Relaxed structures: Imma Zn2SnO4(001) [spinel (100)] on P-4m2 AlInP2(100) [zincblende (110)]

2 cells of Zn2SnO4(001) on 3 of AlInP2(100), with [100] along [001]; the film is strained by −3.8% and −5.0% in the plane and +5.2% along its normal. The learned potential PET-MAD placed the film on the substrate, for up to three pairs of terminations. DFT then relaxed up to 6 Å on each side of the interface, with the rest of the substrate held and the rest of the film rigid, and the same atoms of each slab alone.

The interface (15 Al, 15 In, 96 O, 30 P, 24 Sn and 48 Zn atoms), relaxed in r2SCAN+rVV10:
228
Lattice="0 5.688 0 -11.9988 0 0 0 0 60.48" pbc="T T F"
P -10.004 3.938 7.374
P -6.004 3.938 7.374
P -2.005 3.938 7.374
In -8.005 5.266 7.957
In -4.005 5.266 7.957
In -0.006 5.266 7.957
P -8 1.528 9.512
P -4 1.528 9.512
P 0 1.528 9.512
Al -9.998 2.82 9.463
Al -5.999 2.82 9.463
Al -1.999 2.82 9.463
P -9.998 4.105 11.505
P -5.998 4.105 11.505
P -1.999 4.105 11.505
In -11.997 5.67 11.553
In -7.997 5.67 11.553
In -3.997 5.67 11.553
P -7.999 1.55 13.521
P -4 1.55 13.521
P 0 1.55 13.521
Al -9.999 2.844 13.521
Al -5.999 2.844 13.521
Al -2 2.844 13.521
In -7.999 0 15.52
In -4 0 15.52
In 0 0 15.52
P -9.999 4.138 15.52
P -5.999 4.138 15.52
P -2 4.138 15.52
P -7.999 1.55 17.52
P -4 1.55 17.52
P 0 1.55 17.52
Al -9.999 2.844 17.52
Al -5.999 2.844 17.52
Al -2 2.844 17.52
In -7.999 0 19.52
In -4 0 19.52
In 0 0 19.52
P -9.999 4.138 19.52
P -5.999 4.138 19.52
P -2 4.138 19.52
P -4.017 1.535 21.528
P -7.992 1.59 21.473
P -0.021 1.552 21.499
Al -10.013 2.83 21.523
Al -2.032 2.845 21.53
Al -5.985 2.87 21.558
In -11.978 5.591 23.412
In -8.007 5.669 23.378
P -9.961 4.105 23.539
P -2.05 4.149 23.537
In -4.061 0.039 23.576
P -6.035 4.133 23.614
P -11.928 1.54 25.292
P -8.055 1.38 25.465
P -4.095 1.656 25.521
Al -1.897 2.842 25.531
Al -9.983 2.826 25.57
Al -6.178 2.867 25.683
O -1.499 3.691 27.022
Zn -4.931 0.314 27.24
Zn -11.18 0.652 27.201
Zn -7.991 5.311 27.16
O -9.822 3.516 27.256
O -6.78 3.648 27.254
Zn -2.3 5.37 27.63
O -4.04 4.237 27.777
Zn -8.169 2.287 27.888
O -9.531 0.634 28.165
O -6.623 0.743 28.2
O -0.755 0.675 28.25
Zn -2.651 2.834 28.318
O -3.526 1.121 28.385
Zn -10.845 3.618 28.884
Zn -5.41 3.637 28.943
O -8.204 2.196 30.065
Sn -9.65 0.699 30.203
Sn -6.702 0.754 30.228
Sn -0.703 0.775 30.223
O -11.134 2.147 30.163
O -11.172 5.003 30.235
Sn -3.68 0.804 30.346
O -5.247 2.222 30.317
O -2.158 2.269 30.28
O -8.159 5.018 30.254
O -2.21 5.092 30.304
O -5.193 5.086 30.377
Zn -8.187 3.579 31.571
Zn -2.185 3.677 31.651
O -9.742 0.798 32.258
O -6.662 0.846 32.292
O -0.603 0.803 32.279
O -3.775 0.85 32.37
Zn -11.172 2.217 32.5
Zn -5.224 2.273 32.496
Zn -11.173 5.069 32.533
Zn -5.223 5.107 32.562
O -9.748 3.629 32.751
O -0.596 3.644 32.768
O -6.65 3.668 32.767
O -3.771 3.677 32.774
Zn -8.188 0.798 33.486
Zn -2.188 0.798 33.486
O -11.189 2.239 34.767
O -5.189 2.239 34.767
Sn -9.687 3.641 34.809
Sn -6.688 3.642 34.808
Sn -3.688 3.641 34.809
Sn -0.688 3.642 34.808
O -11.184 5.043 34.766
O -5.185 5.043 34.766
O -8.189 2.238 34.851
O -2.189 2.238 34.851
O -8.186 5.044 34.852
O -2.187 5.044 34.852
Zn -11.186 0.798 36.132
Zn -5.187 0.798 36.132
O -9.626 3.638 36.867
O -6.748 3.64 36.867
O -3.627 3.638 36.867
O -0.749 3.64 36.867
Zn -8.186 2.216 37.087
Zn -2.187 2.216 37.087
Zn -8.188 5.06 37.091
Zn -2.188 5.06 37.091
O -9.627 0.794 37.307
O -6.748 0.794 37.307
O -3.628 0.794 37.307
O -0.748 0.794 37.307
Zn -11.187 3.642 38.043
Zn -5.188 3.642 38.043
O -8.185 2.2 39.324
O -2.185 2.2 39.324
O -8.189 5.083 39.324
O -2.19 5.083 39.324
Sn -9.687 0.798 39.365
Sn -6.687 0.797 39.366
Sn -3.688 0.798 39.365
Sn -0.688 0.797 39.366
O -11.186 2.2 39.409
O -5.187 2.2 39.409
O -11.188 5.082 39.408
O -5.189 5.082 39.408
Zn -8.187 3.642 40.689
Zn -2.187 3.642 40.689
O -9.748 0.796 41.425
O -6.627 0.794 41.424
O -3.748 0.796 41.425
O -0.627 0.794 41.424
Zn -11.187 2.216 41.648
Zn -5.188 2.216 41.648
Zn -11.186 5.061 41.644
Zn -5.186 5.061 41.644
O -9.747 3.638 41.864
O -6.627 3.638 41.864
O -3.748 3.638 41.864
O -0.628 3.638 41.864
Zn -8.188 0.798 42.601
Zn -2.188 0.798 42.601
O -11.189 2.239 43.882
O -5.189 2.239 43.882
Sn -9.687 3.641 43.923
Sn -6.688 3.642 43.922
Sn -3.688 3.641 43.923
Sn -0.688 3.642 43.922
O -11.184 5.043 43.881
O -5.185 5.043 43.881
O -8.189 2.238 43.965
O -2.189 2.238 43.965
O -8.186 5.044 43.967
O -2.187 5.044 43.967
Zn -11.186 0.798 45.246
Zn -5.187 0.798 45.246
O -9.626 3.638 45.981
O -6.748 3.64 45.982
O -3.627 3.638 45.981
O -0.749 3.64 45.982
Zn -8.186 2.216 46.201
Zn -2.187 2.216 46.201
Zn -8.188 5.06 46.205
Zn -2.188 5.06 46.205
O -9.627 0.794 46.421
O -6.748 0.794 46.421
O -3.628 0.794 46.421
O -0.748 0.794 46.421
Zn -11.187 3.642 47.158
Zn -5.188 3.642 47.158
O -8.185 2.194 48.398
O -2.186 2.194 48.398
O -8.188 5.087 48.4
O -2.188 5.087 48.4
Sn -9.686 0.797 48.48
Sn -6.686 0.796 48.48
Sn -3.687 0.797 48.48
Sn -0.686 0.796 48.48
O -11.186 2.196 48.526
O -5.187 2.196 48.526
O -11.186 5.083 48.528
O -5.187 5.083 48.528
Zn -8.185 3.64 49.735
Zn -2.186 3.64 49.735
O -9.724 0.795 50.549
O -6.651 0.794 50.549
O -3.725 0.795 50.549
O -0.652 0.794 50.549
Zn -11.187 2.191 50.77
Zn -5.188 2.191 50.77
Zn -11.187 5.083 50.765
Zn -5.187 5.083 50.765
O -9.748 3.638 50.866
O -6.626 3.637 50.869
O -3.749 3.638 50.866
O -0.626 3.637 50.869
Zn -8.187 0.796 51.801
Zn -2.188 0.796 51.801
Sn -9.686 3.64 52.885
Sn -6.687 3.64 52.887
Sn -3.687 3.64 52.885
Sn -0.688 3.64 52.887
O -11.187 2.298 53.008
O -5.188 2.298 53.008
O -11.186 4.982 53.008
O -5.187 4.982 53.008
O -8.186 2.295 53.128
O -2.187 2.295 53.128
O -8.186 4.985 53.129
O -2.187 4.985 53.129

The strained slab of Imma Zn2SnO4(001) [spinel (100)] alone (96 O, 24 Sn and 48 Zn atoms), relaxed in r2SCAN+rVV10:
168
Lattice="0 5.688 0 -11.9988 0 0 0 0 40.32" pbc="T T F"
Zn -5.288 1.726 7.416
O -6.502 3.267 7.508
O -9.503 3.674 7.475
O -3.474 3.655 7.53
O -0.513 3.699 7.474
Zn -8.238 2.171 7.76
Zn -2.087 2.372 7.829
Zn -7.938 4.711 7.834
Zn -11.09 4.994 7.805
Zn -2.149 5.017 7.757
O -6.886 0.635 7.964
O -0.8 0.819 7.993
O -9.846 0.869 7.987
O -3.674 0.87 7.96
Zn -11.134 2.432 7.976
Zn -4.996 3.89 8.667
Sn -3.69 0.862 10.039
O -8.222 2.175 9.989
O -5.226 2.218 10.014
O -2.176 2.226 10.032
O -11.21 5.079 10.03
O -8.185 5.052 10.003
O -2.238 5.105 10.008
Sn -9.707 0.753 10.087
Sn -6.721 0.806 10.067
Sn -0.708 0.777 10.093
O -11.201 2.161 10.079
O -5.193 5.136 10.11
Zn -8.21 3.616 11.379
Zn -2.195 3.67 11.383
O -9.759 0.775 12.125
O -6.64 0.825 12.105
O -3.766 0.842 12.095
O -0.637 0.778 12.134
Zn -11.204 2.219 12.301
Zn -5.202 2.255 12.314
Zn -11.202 5.039 12.312
Zn -5.192 5.103 12.354
O -6.638 3.663 12.546
O -9.763 3.626 12.551
O -0.641 3.633 12.554
O -3.768 3.671 12.55
Zn -8.203 0.798 13.281
Zn -2.204 0.798 13.281
O -11.205 2.239 14.562
O -8.204 2.239 14.646
O -5.205 2.239 14.562
O -2.205 2.239 14.646
Sn -9.703 3.641 14.604
Sn -6.703 3.642 14.603
Sn -3.703 3.641 14.604
Sn -0.704 3.642 14.603
O -11.2 5.044 14.562
O -8.202 5.044 14.647
O -5.201 5.044 14.562
O -2.203 5.044 14.647
Zn -11.202 0.798 15.927
Zn -5.202 0.798 15.927
O -9.642 3.638 16.662
O -6.764 3.64 16.663
O -3.642 3.638 16.662
O -0.764 3.64 16.663
Zn -8.202 2.217 16.882
Zn -2.202 2.217 16.882
Zn -8.203 5.06 16.886
Zn -2.204 5.06 16.886
O -9.643 0.794 17.102
O -6.763 0.794 17.102
O -3.643 0.794 17.102
O -0.764 0.794 17.102
Zn -11.203 3.643 17.838
Zn -5.204 3.643 17.838
O -8.2 2.2 19.119
O -2.201 2.2 19.119
O -8.205 5.083 19.119
O -2.205 5.083 19.119
Sn -9.703 0.798 19.16
Sn -6.703 0.797 19.161
Sn -3.703 0.798 19.16
Sn -0.704 0.797 19.161
O -11.202 2.2 19.204
O -5.202 2.2 19.204
O -11.204 5.082 19.203
O -5.205 5.082 19.203
Zn -8.202 3.642 20.484
Zn -2.203 3.642 20.484
O -9.763 0.796 21.22
O -6.642 0.794 21.219
O -3.764 0.796 21.22
O -0.643 0.794 21.219
Zn -11.203 2.216 21.443
Zn -5.204 2.216 21.443
Zn -11.201 5.061 21.439
Zn -5.202 5.061 21.439
O -9.763 3.638 21.659
O -6.643 3.638 21.659
O -3.764 3.638 21.659
O -0.643 3.638 21.659
Zn -8.203 0.798 22.396
Zn -2.204 0.798 22.396
O -11.205 2.239 23.677
O -5.205 2.239 23.677
Sn -9.703 3.641 23.718
Sn -6.703 3.642 23.718
Sn -3.703 3.641 23.718
Sn -0.704 3.642 23.718
O -11.2 5.044 23.676
O -5.201 5.044 23.676
O -8.204 2.239 23.76
O -2.205 2.239 23.76
O -8.202 5.044 23.762
O -2.203 5.044 23.762
Zn -11.202 0.798 25.041
Zn -5.202 0.798 25.041
O -9.642 3.638 25.776
O -6.764 3.64 25.777
O -3.642 3.638 25.776
O -0.764 3.64 25.777
Zn -8.202 2.217 25.996
Zn -2.202 2.217 25.996
Zn -8.203 5.06 26
Zn -2.204 5.06 26
O -9.643 0.794 26.216
O -6.763 0.794 26.216
O -3.643 0.794 26.216
O -0.764 0.794 26.216
Zn -11.203 3.643 26.953
Zn -5.204 3.643 26.953
O -8.201 2.194 28.193
O -2.201 2.194 28.193
O -8.203 5.087 28.195
O -2.204 5.087 28.195
Sn -9.702 0.798 28.276
Sn -6.701 0.796 28.275
Sn -3.703 0.798 28.276
Sn -0.702 0.796 28.275
O -11.202 2.197 28.321
O -5.202 2.197 28.321
O -11.202 5.083 28.323
O -5.202 5.083 28.323
Zn -8.201 3.64 29.53
Zn -2.202 3.64 29.53
O -9.74 0.795 30.344
O -6.667 0.794 30.344
O -3.74 0.795 30.344
O -0.667 0.794 30.344
Zn -11.203 2.192 30.565
Zn -5.203 2.192 30.565
Zn -11.202 5.084 30.56
Zn -5.203 5.084 30.56
O -9.764 3.638 30.661
O -6.641 3.638 30.664
O -3.765 3.638 30.661
O -0.642 3.638 30.664
Zn -8.203 0.796 31.596
Zn -2.204 0.796 31.596
Sn -9.702 3.64 32.68
Sn -6.703 3.641 32.682
Sn -3.702 3.64 32.68
Sn -0.703 3.641 32.682
O -11.203 2.298 32.803
O -5.204 2.298 32.803
O -11.202 4.982 32.803
O -5.202 4.982 32.803
O -8.202 2.295 32.923
O -2.202 2.295 32.923
O -8.202 4.986 32.924
O -2.203 4.986 32.924

The interface (15 Al, 15 In, 96 O, 30 P, 24 Sn and 48 Zn atoms), relaxed in r2SCAN+rVV10:
228
Lattice="0 5.688 0 -11.9988 0 0 0 0 60.48" pbc="T T F"
P -10.004 3.938 7.506
P -6.004 3.938 7.506
P -2.005 3.938 7.506
In -8.005 5.266 8.088
In -4.005 5.266 8.088
In -0.006 5.266 8.088
P -8 1.528 9.644
P -4 1.528 9.644
P 0 1.528 9.644
Al -9.998 2.82 9.594
Al -5.999 2.82 9.594
Al -1.999 2.82 9.594
P -9.998 4.105 11.637
P -5.998 4.105 11.637
P -1.999 4.105 11.637
In -11.997 5.67 11.684
In -7.997 5.67 11.684
In -3.997 5.67 11.684
P -7.999 1.55 13.652
P -4 1.55 13.652
P 0 1.55 13.652
Al -9.999 2.844 13.652
Al -5.999 2.844 13.652
Al -2 2.844 13.652
In -7.999 0 15.652
In -4 0 15.652
In 0 0 15.652
P -9.999 4.138 15.652
P -5.999 4.138 15.652
P -2 4.138 15.652
P -7.999 1.55 17.652
P -4 1.55 17.652
P 0 1.55 17.652
Al -9.999 2.844 17.652
Al -5.999 2.844 17.652
Al -2 2.844 17.652
In -7.999 0 19.651
In -4 0 19.651
In 0 0 19.651
P -9.999 4.138 19.651
P -5.999 4.138 19.651
P -2 4.138 19.651
P -11.982 1.591 21.577
P -4.041 1.594 21.571
P -8.014 1.517 21.686
Al -2.012 2.841 21.668
Al -9.972 2.866 21.715
Al -6.054 2.865 21.71
In -4.046 5.567 23.396
In -0.002 5.57 23.409
P -2.025 4.114 23.673
In -8.015 5.672 23.719
P -9.994 4.075 23.82
P -6.048 4.07 23.805
P -3.902 1.704 25.154
P -0.205 1.713 25.163
P -8.021 1.508 25.743
Al -2.06 3.025 25.996
Al -5.709 2.918 26.071
Al -10.408 2.952 26.076
O -2.064 4.632 26.944
O -10.942 4.49 27.054
O -5.191 4.457 27.062
Sn -3.631 0.405 27.223
Sn -0.512 0.397 27.215
O -2.067 1.88 27.529
O -8.085 4.363 27.541
Sn -6.638 0.203 27.64
O -10.706 1.91 27.623
O -5.385 1.869 27.632
Sn -9.498 0.226 27.657
O -8.059 1.209 28.665
Zn -10.986 3.427 29.047
Zn -5.141 3.415 29.04
Zn -8.066 3.135 29.055
O -3.485 0.234 29.259
O -0.643 0.24 29.253
O -6.24 5.241 29.529
O -9.897 5.252 29.537
Zn -2.065 1.757 29.572
Zn -2.066 4.597 29.794
O -3.473 3.142 29.998
O -0.657 3.147 29.997
O -9.614 2.644 30.124
O -6.516 2.641 30.121
Zn -8.061 0.255 30.421
Zn -11.207 0.28 30.728
Zn -4.931 0.277 30.72
O -8.066 1.551 32.049
O -2.066 1.625 31.959
Sn -9.569 3.012 32.048
Sn -6.563 3.01 32.046
O -8.065 4.45 31.964
O -2.067 4.473 31.986
O -11.127 1.601 32.147
O -5.006 1.598 32.145
Sn -3.555 3.039 32.065
Sn -0.58 3.04 32.066
O -11.082 4.429 32.111
O -5.052 4.428 32.108
Zn -8.066 0.175 33.383
Zn -2.067 0.175 33.383
O -9.627 3.018 34.119
O -6.506 3.015 34.119
O -3.628 3.018 34.119
O -0.507 3.015 34.119
Zn -11.066 1.594 34.339
Zn -5.066 1.594 34.339
Zn -11.067 4.438 34.343
Zn -5.068 4.438 34.343
O -9.627 0.171 34.559
O -6.507 0.172 34.558
O -3.628 0.171 34.559
O -0.507 0.172 34.558
Zn -8.067 3.02 35.295
Zn -2.068 3.02 35.295
Sn -9.567 0.174 36.618
Sn -6.567 0.176 36.617
Sn -3.567 0.174 36.618
Sn -0.568 0.176 36.617
O -11.064 1.577 36.575
O -5.065 1.577 36.575
O -11.069 4.46 36.576
O -5.069 4.46 36.576
O -8.066 1.577 36.661
O -2.067 1.577 36.661
O -8.068 4.46 36.66
O -2.069 4.46 36.66
Zn -11.066 3.019 37.941
Zn -5.066 3.019 37.941
O -9.506 0.171 38.676
O -6.628 0.174 38.676
O -3.506 0.171 38.676
O -0.628 0.174 38.676
Zn -8.067 1.594 38.9
Zn -2.068 1.594 38.9
Zn -8.066 4.438 38.896
Zn -2.066 4.438 38.896
O -9.507 3.016 39.115
O -6.627 3.015 39.116
O -3.507 3.016 39.115
O -0.628 3.015 39.116
Zn -11.067 0.176 39.852
Zn -5.067 0.176 39.852
O -8.069 1.616 41.133
O -2.069 1.616 41.133
O -8.064 4.421 41.132
O -2.065 4.421 41.132
O -11.068 1.616 41.217
O -5.068 1.616 41.217
Sn -9.567 3.02 41.174
Sn -6.567 3.018 41.175
Sn -3.567 3.02 41.174
Sn -0.568 3.018 41.175
O -11.066 4.421 41.218
O -5.066 4.421 41.218
Zn -8.066 0.175 42.498
Zn -2.067 0.175 42.498
O -9.627 3.018 43.233
O -6.506 3.015 43.233
O -3.628 3.018 43.233
O -0.507 3.015 43.233
Zn -11.066 1.594 43.453
Zn -5.066 1.594 43.453
Zn -11.067 4.438 43.457
Zn -5.068 4.438 43.457
O -9.627 0.171 43.673
O -6.507 0.172 43.673
O -3.628 0.171 43.673
O -0.507 0.172 43.673
Zn -8.067 3.02 44.409
Zn -2.068 3.02 44.409
Sn -9.567 0.174 45.732
Sn -6.567 0.176 45.731
Sn -3.567 0.174 45.732
Sn -0.568 0.176 45.731
O -11.064 1.577 45.69
O -5.065 1.577 45.69
O -11.069 4.46 45.69
O -5.069 4.46 45.69
O -8.066 1.577 45.775
O -2.067 1.577 45.775
O -8.068 4.46 45.774
O -2.069 4.46 45.774
Zn -11.066 3.019 47.055
Zn -5.066 3.019 47.055
O -9.506 0.171 47.79
O -6.628 0.174 47.791
O -3.506 0.171 47.79
O -0.628 0.174 47.791
Zn -8.067 1.594 48.014
Zn -2.068 1.594 48.014
Zn -8.066 4.438 48.01
Zn -2.066 4.438 48.01
O -9.509 3.005 48.222
O -6.627 3.023 48.214
O -3.509 3.005 48.222
O -0.628 3.023 48.214
Zn -11.065 0.163 48.95
Zn -5.066 0.163 48.95
O -8.081 4.41 50.222
O -2.082 4.41 50.222
O -11.09 1.603 50.326
O -8.045 1.627 50.286
O -5.09 1.603 50.326
O -2.045 1.627 50.286
Sn -9.568 2.978 50.284
Sn -6.552 3.039 50.268
Sn -3.569 2.978 50.284
Sn -0.552 3.039 50.268
O -11.034 4.413 50.3
O -5.034 4.413 50.3
Zn -8.174 5.593 51.744
Zn -2.174 5.593 51.744
O -6.434 3.254 52.34
O -0.435 3.254 52.34
O -9.604 2.948 52.376
O -3.605 2.948 52.376
Zn -11.136 1.49 52.504
Zn -5.137 1.49 52.504
Zn -11.025 4.498 52.615
Zn -5.025 4.498 52.615
O -9.781 0.158 52.802
O -3.781 0.158 52.802
O -6.849 0.633 52.944
O -0.849 0.633 52.944
Zn -7.993 2.152 52.983
Zn -1.994 2.152 52.983

The strained slab of Imma Zn2SnO4(001) [spinel (100)] alone (96 O, 24 Sn and 48 Zn atoms), relaxed in r2SCAN+rVV10:
168
Lattice="0 5.688 0 -11.9988 0 0 0 0 40.32" pbc="T T F"
O -2.08 4.585 7.237
O -11.066 1.507 7.491
O -5.092 1.507 7.491
O -11.073 4.503 7.497
O -5.085 4.503 7.497
Sn -3.571 0.169 7.617
Sn -0.589 0.169 7.617
O -8.079 1.48 7.623
O -2.08 1.559 7.583
O -8.079 4.518 7.597
Sn -9.597 0.155 7.872
Sn -6.561 0.155 7.872
Zn -11.158 3.013 8.832
Zn -5 3.014 8.832
Zn -8.079 3.017 8.906
O -3.467 0.206 9.645
O -0.693 0.206 9.645
Zn -2.08 1.731 9.678
O -9.703 0.083 9.82
O -6.455 0.078 9.82
O -9.632 2.936 10.032
O -6.526 2.932 10.032
Zn -2.08 4.529 10.017
O -3.503 3.07 10.095
O -0.656 3.07 10.095
Zn -8.079 0.193 10.698
Zn -11.255 0.149 10.914
Zn -4.904 0.149 10.914
O -8.079 1.593 12.121
O -2.08 1.582 12.091
Sn -9.59 3.003 12.055
Sn -6.568 3.002 12.055
O -8.079 4.409 12.104
O -2.079 4.398 12.116
O -11.084 1.595 12.22
O -5.073 1.595 12.22
Sn -3.572 2.974 12.161
Sn -0.588 2.974 12.161
O -11.098 4.384 12.221
O -5.06 4.384 12.22
Zn -8.079 0.154 13.465
Zn -2.079 0.154 13.465
O -9.64 2.996 14.201
O -6.519 2.994 14.2
O -3.641 2.996 14.201
O -0.519 2.994 14.2
Zn -11.078 1.573 14.42
Zn -5.079 1.573 14.42
Zn -11.08 4.416 14.424
Zn -5.08 4.416 14.424
O -9.64 0.15 14.64
O -6.519 0.15 14.64
O -3.64 0.15 14.64
O -0.52 0.15 14.64
Zn -8.08 2.998 15.377
Zn -2.08 2.998 15.377
Sn -9.579 0.153 16.7
Sn -6.58 0.154 16.699
Sn -3.58 0.153 16.7
Sn -0.58 0.154 16.699
O -11.077 1.556 16.657
O -8.079 1.556 16.743
O -5.077 1.556 16.657
O -2.079 1.556 16.743
O -11.081 4.439 16.658
O -8.081 4.439 16.741
O -5.082 4.439 16.658
O -2.081 4.439 16.741
Zn -11.078 2.998 18.022
Zn -5.079 2.998 18.022
O -9.518 0.15 18.758
O -3.519 0.15 18.758
O -6.64 0.152 18.758
O -0.641 0.152 18.758
Zn -8.08 1.572 18.982
Zn -2.08 1.572 18.982
Zn -8.078 4.417 18.977
Zn -2.079 4.417 18.977
O -9.519 2.994 19.197
O -6.64 2.994 19.197
O -3.52 2.994 19.197
O -0.64 2.994 19.197
Zn -11.079 0.154 19.934
Zn -5.08 0.154 19.934
O -8.081 1.595 21.215
O -2.082 1.595 21.215
O -8.077 4.4 21.214
O -2.078 4.4 21.214
O -11.081 1.594 21.299
O -5.081 1.594 21.299
Sn -9.579 2.998 21.256
Sn -6.58 2.997 21.257
Sn -3.58 2.998 21.256
Sn -0.58 2.997 21.257
O -11.078 4.4 21.3
O -5.079 4.4 21.3
Zn -8.079 0.154 22.579
Zn -2.079 0.154 22.579
O -9.64 2.996 23.315
O -6.519 2.994 23.315
O -3.641 2.996 23.315
O -0.519 2.994 23.315
Zn -11.078 1.573 23.535
Zn -5.079 1.573 23.535
Zn -11.08 4.416 23.539
Zn -5.08 4.416 23.539
O -9.64 0.15 23.755
O -6.519 0.15 23.754
O -3.64 0.15 23.755
O -0.52 0.15 23.754
Zn -8.08 2.998 24.491
Zn -2.08 2.998 24.491
Sn -9.579 0.153 25.814
Sn -6.58 0.154 25.813
Sn -3.58 0.153 25.814
Sn -0.58 0.154 25.813
O -11.077 1.556 25.771
O -5.077 1.556 25.771
O -11.081 4.439 25.772
O -5.082 4.439 25.772
O -8.079 1.556 25.857
O -2.079 1.556 25.857
O -8.081 4.439 25.856
O -2.081 4.439 25.856
Zn -11.078 2.998 27.137
Zn -5.079 2.998 27.137
O -9.518 0.15 27.872
O -3.519 0.15 27.872
O -6.64 0.152 27.872
O -0.641 0.152 27.872
Zn -8.08 1.572 28.096
Zn -2.08 1.572 28.096
Zn -8.078 4.417 28.092
Zn -2.079 4.417 28.092
O -9.521 2.983 28.304
O -6.64 3.002 28.295
O -3.522 2.983 28.304
O -0.641 3.002 28.295
Zn -11.078 0.142 29.031
Zn -5.078 0.142 29.031
Sn -6.564 3.018 30.349
Sn -0.565 3.018 30.349
O -8.094 4.388 30.303
O -2.094 4.388 30.303
O -11.103 1.581 30.408
O -8.057 1.605 30.368
O -5.103 1.581 30.408
O -2.058 1.605 30.368
Sn -9.581 2.957 30.366
Sn -3.582 2.957 30.366
O -11.046 4.392 30.381
O -5.047 4.392 30.381
Zn -8.186 5.572 31.825
Zn -2.187 5.572 31.825
O -6.447 3.233 32.422
O -0.447 3.233 32.422
O -9.617 2.927 32.458
O -3.617 2.927 32.458
Zn -11.149 1.468 32.586
Zn -5.149 1.468 32.586
Zn -11.037 4.476 32.697
Zn -5.038 4.476 32.697
O -9.793 0.137 32.883
O -3.794 0.137 32.883
O -6.861 0.612 33.025
O -0.862 0.612 33.025
Zn -8.006 2.13 33.065
Zn -2.007 2.13 33.065
